Relaxed structures: amorphous Ta52Hf30Pt18

A learned potential made each cell by melting and quenching, and DFT then relaxed it at 0 K.

A cell of the glass, with its volume free (30 Hf, 18 Pt and 52 Ta atoms), relaxed in r2SCAN:
100
Lattice="12.3848 0 0 0 12.3848 0 0 0 12.3848" pbc="T T T"
Ta 8.152 3.561 0.142
Pt 1.604 4.288 0.197
Ta 9.759 1.312 0.41
Ta 0.532 6.617 0.373
Pt 11.878 12.07 0.404
Ta 0.582 9.507 0.516
Ta 9.836 5.859 0.661
Hf 6.374 10.487 0.845
Ta 5.329 3.047 0.855
Ta 9.912 10.312 1.087
Ta 2.076 12.068 1.131
Ta 2.825 2.371 1.565
Ta 8.108 8.174 1.677
Hf 5.122 7.822 1.859
Ta 0.166 2.032 1.972
Ta 4.783 0.276 2.142
Hf 3.34 5.26 2.279
Hf 7.432 1.834 2.475
Hf 9.834 3.49 2.531
Hf 6.819 5.003 2.46
Hf 11.282 7.98 2.476
Ta 1.802 7.876 2.556
Pt 7.951 11.499 2.727
Hf 12.351 5.044 2.888
Hf 3.26 10.21 2.918
Ta 0.105 10.763 2.922
Ta 10.373 0.328 2.964
Pt 9.437 6.253 3.334
Ta 4.697 2.912 3.534
Hf 2.093 0.694 3.888
Ta 9.729 9.649 4.133
Hf 6.277 9.813 4.077
Pt 4.186 7.564 4.248
Ta 2.119 3.542 4.486
Ta 7.24 7.014 4.46
Pt 6.208 0.722 4.58
Ta 11.817 2.604 4.592
Ta 1.47 6.574 4.917
Pt 4.143 11.43 5.018
Hf 9.186 1.749 5.124
Ta 0.157 9.077 5.092
Hf 6.885 3.425 5.219
Hf 4.527 5.188 5.442
Ta 11.465 12.09 5.358
Hf 9.67 4.56 5.457
Hf 8.294 11.582 5.599
Ta 10.497 7.276 5.805
Pt 1.592 11.65 6.079
Hf 2.885 9.287 6.188
Hf 4.237 1.551 6.285
Ta 8.003 8.922 6.406
Ta 0.28 4.7 6.535
Ta 1.31 2.045 6.632
Ta 5.368 7.848 6.633
Ta 10.665 9.964 7.038
Pt 7.154 1.05 7.229
Hf 5.668 10.808 7.226
Ta 7.653 6.2 7.288
Pt 2.967 6.67 7.253
Hf 10.877 2.612 7.469
Pt 9.931 0.19 7.749
Pt 5.563 3.609 7.662
Hf 0.289 7.435 7.687
Ta 8.185 3.597 7.91
Hf 2.984 3.973 7.935
Ta 10.378 5.464 8.117
Pt 0.836 9.964 8.182
Hf 0.226 0.206 8.374
Ta 8.295 10.758 8.68
Ta 3.286 11.522 8.654
Ta 9.696 8.127 8.806
Ta 6.749 8.421 8.929
Ta 5.347 1.117 9.131
Ta 3.866 8.789 9.234
Pt 2.573 1.659 9.257
Hf 5.071 6.037 9.255
Hf 0.385 3.595 9.436
Ta 8.398 1.486 9.648
Ta 1.93 5.981 9.812
Pt 9.746 3.753 10.233
Ta 6.507 3.502 10.314
Ta 5.74 10.845 10.269
Pt 11.516 6.047 10.408
Hf 1.013 8.519 10.396
Hf 10.967 10.537 10.355
Ta 11.104 1.249 10.503
Hf 8.083 6.148 10.496
Ta 1.42 11.436 10.755
Hf 3.622 3.85 11
Ta 8.25 9.153 11.244
Pt 8.566 11.734 11.304
Ta 5.71 8.164 11.477
Ta 3.895 0.592 11.58
Ta 1.189 1.736 11.566
Ta 10.653 8.084 11.837
Hf 6.697 0.964 11.979
Ta 3.213 7.057 11.992
Ta 3.514 9.979 12.021
Ta 11.405 3.727 12.306
Pt 5.757 5.573 12.254

A cell of the glass, with its volume free (30 Hf, 18 Pt and 52 Ta atoms), relaxed in r2SCAN:
100
Lattice="12.3909 0 0 0 12.3909 0 0 0 12.3909" pbc="T T T"
Ta 5.991 11.945 0.219
Hf 8.735 8.766 0.313
Pt 5.343 4.393 0.528
Ta 2.056 4.028 0.613
Pt 2.585 8.519 0.659
Ta 8.704 1.601 0.788
Ta 4.183 1.828 0.818
Hf 10.521 6.294 1.348
Hf 12.286 8.951 1.384
Hf 3.356 11.349 1.37
Hf 5.753 9.27 1.65
Hf 4.085 6.44 1.666
Hf 9.956 11.347 1.947
Pt 0.276 11.658 2
Ta 1.774 1.63 2.245
Hf 11.285 1.793 2.228
Hf 7.375 6.588 2.233
Ta 6.719 2.831 2.28
Pt 9.417 3.88 2.345
Pt 1.461 6.36 2.26
Hf 6.975 11.924 2.939
Ta 3.257 3.664 3.126
Ta 9.589 8.496 3.055
Hf 0.242 4.336 3.319
Hf 2.625 8.632 3.496
Hf 4.327 1.017 3.644
Pt 8.925 1.378 3.559
Pt 5.165 7.581 3.743
Ta 12.056 7.284 3.899
Hf 5.618 4.866 4.142
Ta 2.101 11.636 4.126
Ta 9.792 5.847 4.162
Ta 4.687 10.616 4.355
Hf 11.611 0.13 4.483
Pt 9.206 10.943 4.549
Ta 12.36 9.767 4.796
Hf 2.767 5.658 4.929
Hf 7.078 9.264 4.886
Ta 1.603 1.894 5.114
Ta 11.008 2.978 5.091
Ta 8.302 3.843 5.103
Ta 6.3 2.314 5.197
Pt 7.42 6.64 5.168
Hf 10.003 8.256 5.959
Hf 6.543 12.133 6.043
Ta 9.152 1.039 6.124
Ta 3.764 3.22 6.157
Ta 1.268 7.377 6.341
Ta 2.751 9.755 6.294
Ta 11.369 5.629 6.355
Ta 4.597 7.539 6.352
Ta 3.729 0.205 6.571
Ta 1.048 11.786 6.728
Hf 10.637 11.005 6.998
Pt 11.835 1.311 7.16
Hf 0.881 3.929 7.154
Ta 5.986 4.979 7.17
Ta 8.781 5.725 7.36
Pt 8.043 10.494 7.457
Ta 10.11 3.338 7.705
Ta 7.371 8.015 7.695
Ta 7.568 2.451 7.773
Hf 5.145 10.11 7.92
Ta 0.28 9.28 7.986
Ta 3.421 5.196 8.277
Ta 2.13 1.629 8.487
Hf 5.032 2.304 8.531
Pt 10.514 7.591 8.453
Ta 2.915 8.189 8.644
Ta 9.778 0.378 8.936
Ta 2.535 11.063 9.027
Hf 0.649 6.422 9.104
Pt 5.385 7.461 9.298
Hf 6.89 12.273 9.306
Pt 8.02 4.423 9.536
Ta 12.343 11.738 9.472
Ta 11.892 2.309 9.687
Ta 9.528 9.791 9.701
Ta 10.643 5.021 9.952
Ta 8.273 7.074 10.246
Pt 1.252 4.112 10.321
Ta 5.717 5.029 10.272
Ta 6.91 9.608 10.497
Ta 9.211 2.33 10.569
Ta 4.218 0.33 10.696
Ta 1.135 8.862 10.688
Ta 3.657 3.222 10.759
Hf 3.267 6.42 11.058
Ta 10.947 7.56 11.122
Hf 4.158 9.594 11.185
Ta 6.408 2.149 11.302
Ta 8.608 11.755 11.53
Hf 1.552 1.324 11.614
Pt 11.15 10.3 11.73
Ta 11.086 0.581 11.919
Pt 1.447 11.11 11.901
Ta 0.648 6.305 12.122
Pt 6.121 7.235 12.1
Hf 11.42 3.486 12.339
Hf 8.202 4.546 12.342

A cell of the glass, with its volume free (30 Hf, 18 Pt and 52 Ta atoms), relaxed in r2SCAN:
100
Lattice="12.3817 0 0 0 12.3817 0 0 0 12.3817" pbc="T T T"
Hf 5.471 4.098 0.164
Ta 9.226 7.297 0.156
Ta 0.209 11.083 0.183
Ta 4.347 1.371 0.334
Hf 6.106 7.056 0.426
Ta 7.629 9.707 0.374
Ta 3.152 11.264 0.49
Pt 12.063 8.225 0.637
Hf 2.549 8.487 0.724
Ta 2.665 3.436 1.002
Hf 1.04 5.905 1.125
Pt 5.157 9.787 1.27
Ta 8.249 4.929 1.434
Ta 0.102 3.046 1.46
Ta 9.798 2.604 1.642
Pt 3.798 5.785 1.85
Ta 6.79 2.337 2.025
Hf 10.143 9.745 1.987
Hf 8.462 0.004 2.102
Hf 11.588 0.425 2.35
Ta 2.212 0.472 2.362
Hf 10.797 6.411 2.37
Ta 7.965 7.686 2.693
Ta 0.55 10.005 2.675
Hf 5.289 12.201 2.703
Ta 4.108 2.836 3.118
Hf 4.906 8.007 3.085
Ta 6.342 5.144 3.199
Pt 7.332 10.195 3.333
Ta 1.873 7.433 3.563
Ta 1.667 4.651 3.746
Hf 3.101 10.242 3.79
Ta 11.212 3.844 3.855
Ta 8.611 3.076 4.23
Pt 10.842 8.364 4.202
Ta 1.236 2.074 4.256
Pt 10.617 11.164 4.375
Ta 6.107 2.011 4.633
Ta 4.235 5.548 4.599
Ta 8.924 6.01 4.709
Ta 0.781 11.78 4.895
Ta 3.565 0.527 5.007
Ta 8.247 12.329 5.014
Ta 12.016 6.125 5.084
Ta 10.948 1.53 5.378
Hf 6.436 7.235 5.361
Ta 5.744 10.812 5.391
Hf 8.68 9.238 5.584
Pt 3.827 8.364 5.795
Hf 0.682 8.867 5.883
Ta 6.963 4.292 6.13
Hf 3.499 3.257 6.227
Ta 2.225 6.187 6.205
Ta 0.473 3.685 6.49
Ta 10.049 4.368 6.661
Pt 10.329 7.36 6.838
Hf 3.272 10.767 6.926
Ta 8.568 1.849 6.954
Ta 1.083 0.882 7.088
Hf 5.783 1.096 7.115
Hf 10.551 11.553 7.144
Pt 4.759 6.003 7.316
Ta 7.609 11.378 7.464
Hf 0.115 6.304 7.944
Hf 7.843 6.414 7.858
Hf 5.771 8.781 7.915
Pt 0.864 10.722 7.871
Pt 3.503 1.458 8.235
Ta 11.001 1.93 8.245
Pt 9.052 9.226 8.418
Hf 2.478 4.836 8.829
Hf 2.626 8.004 8.775
Ta 11.766 8.858 8.793
Pt 5.026 11.259 8.802
Hf 5.721 4.075 8.985
Ta 8.824 3.721 9.159
Pt 11.625 4.284 9.345
Ta 1.032 2.197 9.474
Ta 8.917 0.649 9.622
Ta 10.03 6.643 9.668
Pt 5.27 6.795 9.945
Hf 12.008 12.003 9.924
Ta 5.995 1.187 10.002
Ta 7.549 10.774 10.123
Ta 2.786 12.021 10.177
Ta 7.609 8.129 10.398
Ta 3.465 2.757 10.587
Ta 0.332 6.883 10.749
Pt 1.502 9.619 10.724
Ta 7.717 5.418 10.924
Hf 4.86 9.571 10.925
Hf 10.318 9.463 11.109
Pt 0.996 4.152 11.385
Hf 3.27 5.957 11.445
Ta 10.972 1.796 11.48
Hf 7.985 2.511 11.776
Hf 10.523 4.667 11.908
Ta 1.361 1.164 12.076
Pt 9.673 11.898 12.159
Ta 6.503 12.206 12.203

A cell of the glass, with its volume free (30 Hf, 18 Pt and 52 Ta atoms), relaxed in r2SCAN:
100
Lattice="12.4189 0 0 0 12.4189 0 0 0 12.4189" pbc="T T T"
Ta 4.907 4.755 0.079
Pt 9.187 7.906 0.124
Hf 6.064 11.163 0.077
Ta 0.099 11.923 0.052
Ta 10.245 1.082 0.381
Ta 11.47 9.301 0.418
Ta 5.655 1.668 0.513
Ta 11.133 6.181 0.472
Hf 3.052 12.322 0.466
Ta 10.981 3.508 0.566
Ta 8.134 2.967 0.864
Ta 5.602 7.611 0.935
Ta 1.086 7.473 1.316
Ta 3.55 9.165 1.479
Ta 7.92 0.165 1.623
Hf 7.957 6.029 1.724
Pt 0.798 4.366 1.821
Hf 3.287 2.735 1.856
Ta 0.292 1.29 2.156
Ta 8.49 9.239 2.205
Hf 3.283 5.852 2.397
Pt 5.74 4.414 2.495
Pt 6.095 10.011 2.505
Hf 1.287 10.71 2.453
Ta 4.949 0.066 2.62
Hf 10.641 11.346 2.557
Ta 11.176 8.132 2.814
Hf 9.868 1.867 3.225
Hf 10.842 5.004 3.302
Hf 6.682 2.087 3.428
Pt 4.784 7.851 3.577
Pt 2.493 0.66 3.71
Pt 8.288 4.211 3.74
Hf 2.084 8.35 4.047
Hf 1.268 3.476 4.18
Pt 0.868 6.054 4.188
Pt 8.782 6.972 4.174
Ta 4.131 10.508 4.263
Hf 7.364 11.707 4.477
Pt 3.92 3.183 4.582
Hf 6.254 5.992 4.731
Pt 12.304 9.894 4.715
Ta 0.134 0.137 4.754
Ta 9.592 9.591 4.779
Ta 6.795 8.855 5.154
Ta 4.669 0.769 5.41
Pt 11.498 2.491 5.372
Ta 11.244 7.149 5.493
Pt 8.64 2.161 5.682
Ta 6.222 3.383 5.909
Hf 10.033 12.374 6.016
Hf 9.328 4.806 6.194
Ta 2.21 10.807 6.192
Ta 4.04 8.297 6.284
Hf 1.936 1.957 6.434
Hf 3.242 4.973 6.55
Ta 1.361 7.548 6.625
Ta 5.483 10.83 6.685
Ta 0.167 4.673 6.942
Ta 8.946 7.702 6.939
Ta 8.302 10.397 7.089
Ta 7.103 0.613 7.293
Hf 11.343 9.832 7.251
Ta 0.163 0.037 7.772
Pt 3.423 0.334 7.821
Ta 6.236 5.357 7.775
Ta 10.769 2.485 7.918
Hf 4.72 2.61 8.177
Ta 11.525 7.097 8.249
Hf 6.44 8.359 8.24
Ta 7.841 3.055 8.261
Pt 3.974 10.262 8.597
Pt 3.989 7.289 8.734
Ta 9.701 12.153 8.942
Hf 1.695 9.062 8.989
Ta 1.607 3.049 9.133
Hf 8.915 5.626 9.098
Ta 1.6 5.983 9.119
Ta 7.049 11.003 9.502
Hf 9.453 8.808 9.683
Ta 4.028 4.875 9.81
Hf 11.652 4.599 9.978
Ta 4.962 0.132 10.122
Ta 11.847 10.51 10.107
Hf 1.946 12.286 10.057
Ta 11.675 1.184 10.207
Ta 9.426 2.84 10.511
Ta 6.465 3.476 10.551
Hf 6.441 6.516 10.799
Hf 4.512 9.465 10.926
Ta 7.621 0.9 11.003
Ta 0.153 7.454 10.964
Ta 3.648 2.418 11.169
Pt 7.164 8.997 11.227
Ta 3.217 7.152 11.646
Hf 1.761 4.836 11.845
Pt 8.861 5.176 11.751
Ta 1.738 9.764 11.871
Hf 9.294 10.964 11.852
Ta 0.996 2.151 12

A cell of the glass, with its volume free (30 Hf, 18 Pt and 52 Ta atoms), relaxed in r2SCAN:
100
Lattice="12.3938 0 0 0 12.3938 0 0 0 12.3938" pbc="T T T"
Pt 7.404 4.366 0.008
Hf 1.827 5.845 0.123
Pt 3.814 0.649 0.318
Ta 6.226 9.074 0.313
Hf 11.476 11.033 0.624
Pt 0.744 8.27 0.651
Hf 7.757 1.666 0.845
Ta 1.048 1.218 1.182
Ta 10.039 8.644 1.248
Ta 3.345 8.825 1.239
Ta 8.373 11.145 1.16
Ta 2.066 11.081 1.258
Hf 5.063 6.584 1.548
Hf 9.676 3.809 1.614
Hf 3.658 3.592 1.677
Ta 8.152 6.688 1.666
Hf 11.517 6.239 1.924
Ta 0.841 3.81 1.978
Ta 5.141 11.163 1.955
Ta 10.215 0.875 2.114
Pt 5.694 1.456 2.403
Hf 6.689 4.316 2.597
Ta 3.095 0.937 2.943
Ta 7.421 9.25 2.853
Hf 0.283 9.127 3.086
Hf 2.073 6.142 3.347
Ta 0.339 12.343 3.386
Ta 10.213 10.681 3.514
Pt 7.511 11.941 3.6
Pt 4.053 8.053 3.684
Ta 9.778 7.853 3.79
Ta 8.278 2.316 3.851
Hf 11.365 3.038 3.908
Ta 2.799 10.563 3.89
Pt 4.586 5.203 4.007
Ta 9.17 5.045 4.181
Ta 6.9 7.115 4.354
Hf 5.047 2.635 4.696
Pt 12.195 6.561 4.739
Ta 1.983 3.378 4.765
Pt 4.896 12.194 4.799
Pt 10.009 0.533 4.956
Hf 5.338 9.675 5.371
Ta 2.262 0.719 5.556
Ta 0.477 10.952 5.623
Ta 1.905 8.432 5.727
Hf 8.433 9.732 5.748
Ta 11.283 8.835 5.87
Ta 4.382 6.933 6.115
Hf 7.464 0.292 6.251
Ta 9.323 3.273 6.343
Hf 6.824 5.099 6.325
Hf 12.059 1.603 6.377
Hf 12.008 4.493 6.445
Ta 9.311 6.674 6.386
Pt 4.075 4.212 6.624
Ta 3.075 10.814 6.94
Pt 6.76 2.653 7.058
Ta 4.44 1.051 7.184
Ta 6.744 8.008 7.306
Hf 10.615 11.615 7.305
Hf 2.05 5.922 7.377
Ta 1.906 2.812 7.926
Ta 11.668 6.951 7.998
Ta 0.522 9.526 8.14
Ta 5.556 11.059 8.159
Ta 1.215 12.326 8.263
Ta 3.728 8.602 8.405
Ta 9.926 8.954 8.411
Pt 9.986 4.625 8.488
Ta 9.281 1.503 8.598
Ta 5.231 6.301 8.822
Hf 8.177 11.091 8.799
Hf 4.559 3.344 9.101
Ta 8.516 6.784 9.107
Ta 6.655 1.186 9.301
Ta 11.957 1.75 9.322
Hf 7.235 4.253 9.526
Hf 0.065 4.702 9.648
Pt 1.397 7.39 9.747
Hf 3.787 0.615 9.861
Ta 6.213 8.966 9.875
Pt 2.757 5.148 9.982
Ta 11.333 11.122 10.04
Ta 1.445 9.875 10.831
Hf 9.442 3.22 10.875
Hf 11.524 8.137 10.871
Ta 3.888 7.599 11.147
Pt 1.338 0.054 11.151
Ta 9.184 0.157 11.18
Hf 8.85 9.355 11.231
Hf 2.138 2.865 11.261
Hf 4.043 10.452 11.324
Pt 6.836 6.797 11.376
Ta 6.528 11.655 11.376
Ta 5.521 2.328 11.615
Ta 4.856 4.93 11.591
Ta 9.54 6.106 11.721
Ta 11.377 1.671 12.075
Pt 11.734 4.443 12.148

A cell of the glass, with its volume free (30 Hf, 18 Pt and 52 Ta atoms), relaxed in r2SCAN:
100
Lattice="12.3942 0 0 0 12.3942 0 0 0 12.3942" pbc="T T T"
Hf 9.396 2.858 0.085
Pt 10.605 9.805 0.071
Pt 4.915 6.832 0.262
Hf 12.076 12.061 0.25
Ta 6.011 4.334 0.409
Hf 7.773 8.961 0.434
Hf 8.966 12.056 0.384
Ta 9.041 5.808 0.541
Ta 0.283 2.748 0.572
Pt 3.743 2.852 0.663
Ta 12.115 6.888 0.676
Pt 1.967 0.671 0.934
Ta 6.835 1.621 0.917
Ta 4.545 0.086 1.206
Pt 2.653 10.423 1.438
Hf 2.504 7.464 1.617
Pt 0.182 9.498 2.012
Ta 6.828 6.55 2.135
Ta 10.023 8.011 2.112
Hf 4.98 9.301 2.064
Ta 10.949 1.465 2.374
Ta 10.88 4.532 2.378
Hf 1.242 4.866 2.406
Hf 4.193 4.927 2.546
Hf 7.942 3.75 2.601
Ta 10.322 11.101 2.626
Ta 6.861 11.392 2.616
Hf 2.727 2.043 2.984
Ta 0.841 12.012 3.288
Ta 5.679 1.889 3.396
Ta 7.754 8.739 3.417
Ta 8.521 0.86 3.521
Ta 12.36 7.304 3.508
Ta 9.031 6.031 3.866
Ta 4.074 11.814 3.883
Pt 4.825 7.182 3.982
Hf 2.338 9.396 4.164
Hf 0.276 2.749 4.54
Ta 2.382 6.392 4.602
Ta 9.823 3.021 4.737
Ta 11.733 9.887 4.651
Pt 3.214 3.768 4.871
Hf 6.218 4.809 4.865
Hf 5.46 9.486 5.012
Ta 8.897 10.577 4.975
Ta 11.232 0.278 5.149
Ta 11.557 5.377 5.179
Ta 6.498 12.2 5.32
Ta 2.248 0.857 5.588
Ta 10.01 7.825 5.659
Ta 7.313 2.494 5.908
Ta 7.055 7.274 6.035
Ta 4.675 1.94 6.097
Ta 0.583 7.968 6.252
Ta 8.99 5.165 6.563
Pt 3.291 8.421 6.623
Ta 8.892 0.279 6.67
Ta 1.289 4.59 6.719
Hf 1.222 10.957 6.73
Ta 4.186 5.787 6.86
Ta 4.364 11.063 6.856
Ta 11.087 3.276 7.15
Hf 7.361 10.157 7.392
Hf 10.746 9.908 7.47
Ta 0.785 1.753 7.793
Ta 11.356 6.444 7.876
Pt 11.059 0.229 8.075
Ta 6.433 0.552 8.088
Hf 6.787 5.295 8.174
Ta 8.615 7.594 8.287
Pt 5.467 3.022 8.394
Hf 3.203 0.424 8.635
Hf 8.683 2.429 8.595
Ta 2.164 6.446 8.563
Hf 5.342 8.029 8.565
Ta 2.969 3.543 8.671
Pt 0.346 8.838 8.927
Ta 2.864 9.803 9.111
Hf 0.288 4.141 9.545
Hf 9.592 5.067 9.731
Ta 5.412 11.083 9.67
Hf 9.041 11.389 9.71
Hf 0.381 11.447 9.754
Ta 4.665 5.381 10.07
Pt 7.356 9.228 10.143
Hf 11.133 1.651 10.319
Pt 0.145 6.675 10.457
Ta 7.208 3.751 10.643
Hf 10.175 8.056 10.634
Pt 7.697 1.013 10.744
Hf 4.928 1.764 10.795
Ta 1.788 1.91 10.759
Ta 7.195 6.56 10.915
Pt 2.872 7.356 10.906
Ta 2.929 11.594 11.279
Ta 4.54 9.234 11.501
Hf 1.094 9.262 11.712
Pt 11.323 4.671 11.883
Hf 2.308 4.881 11.902
Pt 6.388 11.245 12.206
